Relaxed structures from a DFT study of F on O's site in amorphous In-Ga-Zn oxide (In:Ga:Zn = 1:2:1)

They can include metastable forms and reference structures, such as a clean host or a free molecule. Learned potentials proposed many of the starting structures, and made any amorphous part.

A periodic cell (FGa36In18O98Zn18, charge +1), relaxed in r2SCAN:
171
Lattice="13.0226 0 0 0 13.0226 0 0 0 13.0226" pbc="T T T"
O 11.013 12.956 0.1
O 0.895 12.144 0.21
Zn 7.096 1.534 0.319
O 6.539 9.181 0.448
O 2.094 6.553 0.471
Ga 6.018 7.405 0.563
Zn 9.028 6.896 0.683
O 4.085 11.102 0.702
O 10.876 2.885 0.871
O 7.328 3.566 0.943
O 6.024 13.001 1.049
Ga 10.895 9.211 1.065
Zn 2.234 10.998 1.059
O 1.399 9.32 1.38
O 8.597 1.227 1.65
O 9.893 5.39 1.628
O 11.929 7.713 1.592
In 12.356 12.216 1.584
O 4.549 2.431 1.737
O 9.281 8.55 1.739
In 5.947 10.825 1.752
In 9.12 3.231 2.101
In 5.553 4.42 2.076
In 1.612 5.527 2.185
O 5.777 6.575 2.194
O 11.537 10.485 2.184
O 8.047 11.349 2.24
Zn 12.424 2.903 2.305
Ga 11.468 6.092 2.328
O 12.749 4.798 2.437
Zn 5.015 0.651 2.628
O 1.385 2.332 2.622
O 3.328 4.612 2.731
Zn 0.288 8.541 2.745
Ga 8.21 0.026 2.942
O 12.249 0.865 2.959
Ga 3.151 2.796 2.987
Ga 8.468 9.676 2.956
O 1.082 11.942 3.056
O 6.712 9.23 3.209
O 5.043 11.707 3.489
Ga 1.13 0.766 3.567
O 10.705 3.059 3.603
O 1.153 6.975 3.571
Ga 5.688 7.786 3.628
O 4.052 8.63 3.7
O 8.081 3.923 3.849
O 6.729 0.721 3.887
O 3.47 1.176 3.881
O 5.289 3.693 4.043
O 9.646 0.01 4.179
O 11.111 6.418 4.19
Zn 3.732 10.519 4.205
Ga 10.95 1.352 4.255
Ga 0.462 10.798 4.416
O 12.556 9.168 4.511
O 9.505 9.755 4.484
Zn 10.762 8.319 4.642
In 9.709 4.838 4.766
In 2.646 7.685 4.879
In 6.817 2.646 5.011
O 5.929 6.665 5.049
O 2.041 10.103 5.056
Ga 5.676 12.52 5.093
Ga 4.953 5.091 5.21
Zn 12.913 5.992 5.229
O 1.185 0.899 5.393
In 10.298 11.448 5.354
O 0.632 4.2 5.5
O 3.27 5.639 5.585
O 12.367 11.664 5.604
F 7.099 11.51 5.766
O 4.01 11.911 5.932
In 3.198 0.877 6.022
O 11.586 1.268 5.96
O 8.926 6.326 6.093
O 5.574 1.025 6.235
O 1.078 7.242 6.203
Zn 12.255 3.128 6.285
O 10.392 3.717 6.302
Ga 2.208 4.315 6.395
Ga 12.969 0.128 6.644
O 8.039 2.06 6.576
O 6.022 4.384 6.584
Zn 7.093 6.122 6.602
O 3.629 8.58 6.645
Zn 12.873 8.712 6.571
O 3.299 2.855 6.678
O 10.886 8.604 6.857
O 11.838 6.02 7.075
In 2.677 10.604 7.094
Ga 10.246 6.807 7.286
Ga 9.438 2.857 7.531
O 10.178 11.527 7.456
O 1.567 12.507 7.51
Ga 6.906 1.023 7.617
Zn 7.177 10.89 7.704
Zn 4.878 3.304 7.779
Ga 5.006 8.446 7.853
O 1.077 9.394 7.916
In 2.17 7.322 7.973
O 6.459 7.339 8.042
O 8.389 9.459 8.015
O 2.074 5.125 8.1
Ga 10.188 9.799 8.136
O 12.511 3.273 8.171
O 5.415 10.226 8.161
O 12.276 0.281 8.468
O 7.378 12.563 8.531
O 9.483 1.433 8.711
Ga 10.463 12.926 8.732
O 6.081 2.079 8.826
In 12.874 5.234 8.751
O 9.261 6.861 8.93
O 9.138 4.014 8.953
Ga 7.83 8.034 9.011
O 3.824 7.856 9.121
O 2.884 11.04 9.22
Ga 1.338 12.183 9.343
O 0.704 7.062 9.438
O 4.087 3.52 9.606
In 12.826 2.048 9.737
Ga 2.625 4.565 9.84
O 10.888 9.345 9.774
Ga 4.601 10.831 9.75
Ga 9.67 5.387 10.044
In 0.79 9.032 10.071
O 11.444 5.75 10.187
O 0.979 3.862 10.343
O 0.312 11.011 10.32
O 1.272 0.663 10.437
Ga 5.538 2.76 10.432
O 10.171 12.124 10.354
Zn 7.051 12.768 10.416
In 8.947 2.587 10.532
O 5.131 12.367 10.571
O 3.15 5.985 10.849
O 8.018 8.646 10.765
O 5.197 9.419 10.818
O 11.052 2.181 10.944
O 7.004 3.744 10.858
Zn 11.593 11 10.92
Ga 3.89 7.912 10.954
Ga 9.837 8.805 11.202
O 2.409 8.88 11.481
O 8.119 0.977 11.641
O 9.231 4.553 11.67
Ga 12.024 6.7 11.677
Ga 6.767 9.682 11.723
O 7.486 11.349 11.781
O 12.905 8.271 11.93
O 5.321 1.865 12.031
O 10.262 7.307 12.148
Ga 1.345 0.633 12.31
Zn 0.739 3.922 12.293
In 9.276 12.221 12.287
Ga 7.085 4.639 12.432
O 10.389 10.133 12.445
O 4.559 7.248 12.544
In 4.619 12.747 12.524
Ga 3.52 5.615 12.612
Ga 11.411 1.661 12.653
O 0.204 2.016 12.724
O 12.46 5.277 12.736
O 7.388 6.41 12.845
O 3.017 1.003 12.885
O 2.599 3.938 12.858
Zn 10.701 4.552 12.898
Ga 3.922 2.675 13.017
O 5.106 4.582 12.992
Ga 1.485 8.215 12.951

A periodic cell (FGa36In18O98Zn18, charge +1), relaxed in HSE06:
171
Lattice="13.0226 0 0 0 13.0226 0 0 0 13.0226" pbc="T T T"
O 10.997 12.96 0.105
O 0.89 12.152 0.215
Zn 7.117 1.536 0.323
O 6.513 9.191 0.443
O 2.116 6.545 0.481
Ga 6.011 7.41 0.563
Zn 9.033 6.889 0.695
O 4.095 11.121 0.705
O 10.867 2.879 0.873
O 7.325 3.575 0.959
Zn 2.237 10.976 1.011
O 6.03 13.006 1.042
Ga 10.879 9.203 1.058
O 1.405 9.305 1.356
O 9.908 5.386 1.633
O 11.912 7.71 1.602
In 12.342 12.197 1.568
O 8.592 1.247 1.684
O 4.527 2.431 1.715
O 9.267 8.562 1.736
In 5.944 10.833 1.762
In 9.121 3.24 2.113
In 5.515 4.422 2.062
In 1.632 5.551 2.204
O 5.737 6.582 2.188
O 11.534 10.475 2.16
Zn 12.413 2.916 2.31
Ga 11.478 6.085 2.338
O 8.028 11.356 2.272
O 12.777 4.81 2.416
Zn 5.046 0.671 2.629
O 1.362 2.277 2.638
O 3.303 4.57 2.733
Zn 0.288 8.543 2.73
O 12.208 0.838 2.947
Ga 8.211 0.031 2.956
Ga 3.119 2.758 2.957
Ga 8.46 9.68 2.962
O 1.036 11.929 3.064
O 6.708 9.223 3.197
O 5.049 11.709 3.496
Ga 1.036 0.734 3.578
O 10.724 3.061 3.6
O 1.179 6.998 3.568
Ga 5.681 7.789 3.623
O 4.051 8.634 3.729
O 6.737 0.731 3.898
O 3.552 1.217 3.896
O 8.13 3.906 3.877
O 5.348 3.738 4.024
O 9.635 0.017 4.206
O 11.115 6.407 4.195
Zn 3.742 10.522 4.235
Ga 10.937 1.356 4.255
Ga 0.454 10.797 4.435
O 12.565 9.165 4.51
O 9.512 9.763 4.479
Zn 10.774 8.326 4.644
In 9.725 4.837 4.789
In 2.649 7.689 4.893
In 6.827 2.654 5.004
O 5.936 6.678 5.045
O 2.036 10.123 5.077
Ga 5.673 12.531 5.09
Ga 4.969 5.104 5.204
Zn 12.912 5.989 5.257
O 1.211 0.841 5.388
In 10.287 11.45 5.355
O 0.639 4.202 5.515
O 3.281 5.638 5.567
O 12.344 11.658 5.607
F 7.084 11.507 5.761
O 11.63 1.275 5.93
O 4.005 11.932 5.94
In 3.222 0.902 5.981
O 8.937 6.318 6.103
O 5.578 1.031 6.23
O 1.087 7.244 6.205
Zn 12.256 3.131 6.307
O 10.384 3.695 6.307
Ga 2.219 4.325 6.392
Ga 12.967 0.112 6.647
O 8.015 2.08 6.588
O 6.016 4.397 6.583
Zn 7.092 6.138 6.6
Zn 12.881 8.713 6.586
O 3.29 2.854 6.686
O 3.624 8.589 6.656
O 10.888 8.605 6.866
O 11.833 6.019 7.087
In 2.666 10.618 7.1
Ga 10.246 6.813 7.295
O 10.167 11.527 7.449
Ga 9.415 2.864 7.54
O 1.526 12.468 7.528
Ga 6.889 1.034 7.62
Zn 7.168 10.896 7.7
Zn 4.874 3.317 7.781
Ga 5.002 8.453 7.858
O 1.096 9.383 7.928
In 2.178 7.324 7.97
O 6.459 7.355 8.041
O 8.381 9.464 8.029
O 2.083 5.134 8.093
Ga 10.174 9.802 8.132
O 12.515 3.29 8.189
O 5.415 10.225 8.171
O 12.252 0.307 8.451
O 7.364 12.573 8.524
O 9.474 1.439 8.715
Ga 10.455 12.936 8.719
O 6.061 2.079 8.829
In 12.879 5.24 8.755
O 9.252 6.856 8.929
O 9.133 4.012 8.964
Ga 7.829 8.034 9.015
O 3.83 7.841 9.118
O 2.899 11.056 9.216
O 0.711 7.062 9.416
Ga 1.339 12.166 9.354
O 4.105 3.556 9.611
In 12.816 2.046 9.729
Ga 2.626 4.572 9.832
O 10.856 9.339 9.77
Ga 4.606 10.832 9.755
Ga 9.676 5.385 10.041
In 0.815 9.013 10.074
O 11.442 5.773 10.17
O 0.989 3.853 10.328
O 0.319 10.981 10.313
O 10.197 12.124 10.336
O 1.234 0.648 10.437
Ga 5.547 2.779 10.431
Zn 7.052 12.767 10.414
In 8.961 2.594 10.542
O 5.142 12.349 10.599
O 3.134 5.991 10.847
O 8.009 8.632 10.772
O 5.201 9.419 10.814
O 11.058 2.171 10.949
O 7.017 3.74 10.88
Ga 3.899 7.908 10.947
Zn 11.593 10.962 10.894
Ga 9.822 8.8 11.204
O 2.419 8.87 11.479
O 8.137 0.978 11.638
O 9.249 4.553 11.659
Ga 12.014 6.695 11.676
Ga 6.766 9.686 11.724
O 7.523 11.334 11.757
O 12.927 8.244 11.915
O 5.317 1.872 12.018
O 10.267 7.316 12.159
In 9.299 12.222 12.24
Ga 1.334 0.633 12.305
Zn 0.746 3.917 12.275
O 10.392 10.123 12.435
Ga 7.07 4.64 12.45
O 4.576 7.234 12.52
In 4.625 12.756 12.532
Ga 3.524 5.611 12.597
Ga 11.412 1.659 12.659
O 0.201 2.013 12.726
O 12.459 5.267 12.711
O 3.015 0.995 12.844
O 2.612 3.932 12.828
Zn 10.704 4.547 12.906
O 7.386 6.405 12.871
Ga 1.494 8.192 12.941
Ga 3.916 2.663 12.996
O 5.108 4.59 12.993

A periodic cell (FGa36In18O98Zn18, charge -1), relaxed in r2SCAN:
171
Lattice="13.0226 0 0 0 13.0226 0 0 0 13.0226" pbc="T T T"
Ga 3.937 2.656 0.014
O 5.149 4.558 0.03
Zn 7.036 1.525 0.17
O 0.938 12.122 0.227
O 6.556 9.144 0.426
O 2.14 6.536 0.489
Ga 6.039 7.374 0.56
O 4.131 11.011 0.563
Zn 9.083 6.913 0.661
Zn 2.287 10.866 0.836
O 10.858 2.8 0.902
O 8.657 0.71 1.027
O 7.398 3.426 0.98
O 5.968 12.978 1.041
Ga 10.891 9.231 1.113
O 1.405 9.277 1.34
O 9.955 5.39 1.594
O 11.943 7.73 1.595
In 12.406 12.221 1.646
O 9.273 8.554 1.742
In 5.938 10.773 1.74
O 4.527 2.422 1.763
In 5.567 4.391 2.137
In 9.209 3.18 2.191
O 5.717 6.553 2.186
O 11.597 10.481 2.212
O 12.845 4.856 2.326
In 1.71 5.586 2.258
Ga 11.512 6.101 2.327
O 8.009 11.289 2.296
Zn 12.467 2.971 2.364
Zn 4.895 0.592 2.58
Ga 8.129 0.057 2.679
O 1.346 2.308 2.673
O 3.366 4.565 2.812
Zn 0.296 8.573 2.76
O 12.147 0.888 2.984
Ga 3.113 2.756 3.008
Ga 8.453 9.626 3.037
O 6.673 9.181 3.168
O 1.001 11.985 3.168
O 4.921 11.642 3.423
O 9.071 1.407 3.585
O 1.178 7.012 3.619
Ga 5.658 7.754 3.633
O 6.612 0.628 3.722
Ga 0.998 0.789 3.67
O 10.925 3.289 3.655
O 4.019 8.589 3.727
O 8.141 4.085 3.799
O 3.449 1.167 3.906
O 5.446 3.658 4.108
O 11.17 6.453 4.184
Zn 3.638 10.479 4.192
Ga 10.816 1.469 4.257
O 12.566 9.15 4.517
O 9.451 9.689 4.549
Ga 0.4 10.816 4.506
In 7.09 2.475 4.742
Zn 10.754 8.359 4.677
In 9.78 4.906 4.793
In 2.663 7.657 4.969
Ga 5.589 12.466 5.017
O 5.953 6.658 5.052
O 1.996 10.071 5.098
Ga 5.027 5.049 5.27
Zn 12.916 6.028 5.258
In 10.17 11.702 5.272
O 1.158 0.95 5.479
O 0.653 4.237 5.497
O 3.312 5.613 5.561
F 6.937 11.374 5.682
O 12.396 11.578 5.8
O 11.573 1.289 5.917
O 3.934 11.908 5.91
In 3.199 0.903 6.042
O 5.556 0.969 6.141
O 8.944 6.358 6.116
Zn 12.255 3.134 6.241
O 10.357 3.667 6.29
O 1.081 7.246 6.282
Ga 2.219 4.349 6.414
Zn 12.89 8.774 6.549
O 7.972 2.094 6.567
Ga 12.921 0.117 6.695
O 3.301 2.879 6.711
Zn 7.116 6.165 6.651
O 3.607 8.609 6.709
O 5.973 4.552 6.769
O 10.933 8.584 6.893
O 11.798 5.958 7.057
In 2.623 10.638 7.114
Ga 10.256 6.838 7.317
Ga 6.813 1.025 7.542
Ga 9.395 2.838 7.522
O 10.219 11.552 7.539
Zn 7.231 10.866 7.613
O 1.557 12.535 7.578
Zn 4.872 3.376 7.81
Ga 5.009 8.462 7.889
O 1.03 9.421 7.979
O 8.466 9.485 8.029
O 12.627 3.263 8.116
O 2.082 5.172 8.123
In 2.13 7.397 8.085
O 6.493 7.409 8.075
Ga 10.28 9.836 8.144
O 5.459 10.233 8.174
O 7.358 12.563 8.413
O 12.255 0.319 8.517
O 9.509 1.436 8.71
In 12.87 5.226 8.722
O 6.028 2.063 8.796
Ga 10.447 12.889 8.818
O 9.116 4.02 8.942
O 9.245 6.858 8.945
Ga 7.874 8.096 9.038
O 3.853 7.83 9.16
O 2.881 11.042 9.241
Ga 1.33 12.176 9.399
O 0.608 7.073 9.472
O 4.073 3.518 9.649
In 12.839 2.059 9.719
Ga 4.613 10.85 9.726
O 11.013 9.279 9.752
Ga 2.614 4.569 9.852
Ga 9.625 5.393 10.056
In 0.463 9.065 10.081
O 11.415 5.662 10.155
Zn 7.073 12.726 10.295
Ga 5.555 2.755 10.418
O 0.978 3.849 10.359
O 0.235 11.084 10.405
O 1.276 0.673 10.484
In 8.973 2.59 10.498
O 10.129 12.157 10.481
O 5.124 12.419 10.488
O 8.084 8.734 10.777
O 5.178 9.462 10.845
O 6.983 3.776 10.863
O 3.092 5.99 10.875
O 11.09 2.201 10.973
Ga 3.844 7.976 10.985
Ga 9.939 8.9 11.202
O 8.001 1.026 11.436
Zn 11.685 11.427 11.372
O 2.304 8.873 11.451
Ga 11.968 6.641 11.632
O 9.221 4.516 11.684
Ga 6.782 9.708 11.721
O 7.42 11.403 11.794
O 5.314 1.867 12.022
O 10.214 7.283 12.047
O 12.835 8.208 11.965
Ga 1.375 0.638 12.35
Zn 0.767 3.931 12.314
In 9.145 12.409 12.423
Ga 7.142 4.578 12.482
O 4.596 7.229 12.504
O 10.443 10.148 12.508
In 4.655 12.708 12.46
Ga 3.562 5.6 12.606
Ga 11.479 1.634 12.662
O 12.434 5.235 12.69
O 0.255 2.028 12.799
O 3.058 0.966 12.911
O 2.633 3.926 12.866
Zn 10.695 4.492 12.921
O 7.417 6.348 12.912
Ga 1.434 8.145 12.92
O 11.234 12.842 12.946

A periodic cell (FGa36In18O98Zn18, charge -1), relaxed in HSE06:
171
Lattice="13.0226 0 0 0 13.0226 0 0 0 13.0226" pbc="T T T"
O 5.153 4.564 0.04
Zn 7.052 1.525 0.169
O 0.939 12.134 0.248
O 6.527 9.151 0.422
O 2.17 6.536 0.5
Ga 6.031 7.375 0.562
O 4.131 11.033 0.586
Zn 9.089 6.907 0.666
Zn 2.283 10.865 0.84
O 10.845 2.794 0.898
O 8.656 0.656 1.006
O 7.407 3.422 0.99
O 5.967 12.984 1.036
Ga 10.879 9.226 1.112
O 1.416 9.263 1.329
O 9.974 5.387 1.59
O 11.929 7.729 1.605
In 12.389 12.209 1.632
O 4.5 2.424 1.744
O 9.262 8.559 1.736
In 5.931 10.777 1.754
In 5.509 4.398 2.132
In 9.222 3.233 2.197
O 5.669 6.558 2.18
O 11.591 10.476 2.195
O 12.87 4.869 2.307
In 1.727 5.606 2.265
Ga 11.523 6.095 2.335
O 7.981 11.285 2.329
Zn 12.468 2.985 2.356
Zn 4.929 0.611 2.587
Ga 8.143 0.054 2.673
O 1.32 2.261 2.698
O 3.337 4.53 2.816
Zn 0.299 8.567 2.75
O 12.111 0.866 2.969
Ga 3.079 2.723 2.983
Ga 8.441 9.619 3.038
O 6.665 9.167 3.151
O 0.96 11.976 3.173
O 4.932 11.644 3.438
O 9.074 1.436 3.547
O 10.942 3.303 3.649
O 1.205 7.023 3.618
Ga 5.647 7.753 3.63
O 6.637 0.635 3.728
Ga 0.907 0.764 3.691
O 8.19 4.097 3.824
O 4.018 8.594 3.761
O 3.519 1.199 3.912
O 5.503 3.693 4.095
Ga 10.806 1.491 4.241
O 11.177 6.445 4.187
Zn 3.652 10.482 4.235
O 12.578 9.145 4.517
O 9.447 9.678 4.539
Ga 0.393 10.815 4.52
In 7.127 2.483 4.711
Zn 10.769 8.37 4.677
In 9.803 4.915 4.823
O 5.962 6.664 5.043
In 2.668 7.657 4.984
Ga 5.596 12.468 5.02
O 1.989 10.091 5.12
Ga 5.044 5.057 5.27
Zn 12.922 6.024 5.278
In 10.146 11.709 5.258
O 1.188 0.891 5.48
O 0.66 4.238 5.515
O 3.322 5.611 5.546
F 6.926 11.363 5.686
O 12.374 11.571 5.798
O 11.62 1.292 5.866
O 3.929 11.918 5.92
In 3.227 0.923 6
O 5.554 0.956 6.142
O 8.956 6.353 6.134
Zn 12.257 3.13 6.263
O 10.349 3.636 6.285
O 1.09 7.25 6.285
Ga 2.233 4.354 6.411
O 7.945 2.118 6.56
Zn 12.899 8.778 6.564
Ga 12.914 0.096 6.698
O 3.299 2.876 6.712
Zn 7.114 6.186 6.65
O 3.605 8.616 6.72
O 5.959 4.58 6.783
O 10.938 8.591 6.91
O 11.791 5.958 7.064
In 2.61 10.652 7.123
Ga 10.26 6.853 7.329
Ga 6.8 1.037 7.539
Ga 9.364 2.851 7.525
O 10.205 11.557 7.541
Zn 7.226 10.872 7.622
O 1.507 12.491 7.602
Zn 4.868 3.387 7.814
Ga 5.006 8.47 7.895
O 1.048 9.409 7.994
O 12.62 3.28 8.134
O 2.089 5.175 8.117
In 2.138 7.397 8.083
O 6.497 7.43 8.074
O 8.462 9.493 8.051
Ga 10.272 9.847 8.149
O 5.459 10.233 8.188
O 7.342 12.577 8.409
O 12.22 0.353 8.496
O 9.487 1.448 8.707
In 12.874 5.234 8.719
O 6.021 2.069 8.798
Ga 10.428 12.904 8.806
O 9.107 4.024 8.946
O 9.244 6.86 8.949
Ga 7.876 8.098 9.044
O 3.859 7.812 9.155
O 2.892 11.057 9.242
Ga 1.33 12.155 9.417
O 0.617 7.072 9.45
In 12.826 2.056 9.709
O 4.086 3.54 9.656
Ga 4.615 10.851 9.735
Ga 2.615 4.569 9.844
O 10.993 9.294 9.759
Ga 9.634 5.392 10.05
O 11.42 5.684 10.14
In 0.491 9.047 10.088
O 0.99 3.831 10.343
Zn 7.068 12.735 10.294
Ga 5.565 2.77 10.417
O 0.239 11.055 10.41
O 1.231 0.656 10.488
In 8.981 2.6 10.501
O 10.134 12.177 10.473
O 5.128 12.403 10.52
O 8.077 8.715 10.788
O 5.181 9.46 10.842
O 6.988 3.783 10.883
O 3.08 5.988 10.872
O 11.093 2.198 10.975
Ga 3.855 7.969 10.975
Ga 9.93 8.889 11.203
Zn 11.667 11.396 11.346
O 8.01 1.04 11.427
O 2.317 8.86 11.447
Ga 11.965 6.635 11.634
O 9.238 4.516 11.667
Ga 6.782 9.708 11.722
O 7.452 11.388 11.767
O 5.315 1.876 12.014
O 12.862 8.18 11.954
O 10.223 7.284 12.055
Ga 1.36 0.635 12.348
Zn 0.776 3.919 12.292
In 9.149 12.418 12.394
Ga 7.122 4.576 12.505
O 4.616 7.209 12.474
O 10.447 10.129 12.502
In 4.653 12.712 12.474
Ga 3.566 5.596 12.591
Ga 11.476 1.629 12.663
O 12.438 5.221 12.667
O 0.249 2.025 12.805
O 2.646 3.923 12.844
O 3.054 0.964 12.865
Zn 10.703 4.481 12.912
O 7.414 6.337 12.947
Ga 1.453 8.133 12.915
O 11.235 12.84 12.936
Ga 3.93 2.643 13.016
